Relaxed crystal structures

CeAl2 (Fd-3m), relaxed in PBE:
{"group": "Fd-3m", "origin": 2, "cell": {"a": 7.959}, "sites": [["Ce", "8a", 0.125, 0.125, 0.125], ["Al", "16d", 0.5, 0.5, 0.5]]}

CeAl2 (P6/mmm), relaxed in r2SCAN:
{"group": "P6/mmm", "cell": {"a": 4.618, "c": 3.695}, "sites": [["Ce", "1a", 0, 0, 0], ["Al", "2d", "1/3", "2/3", 0.5]]}
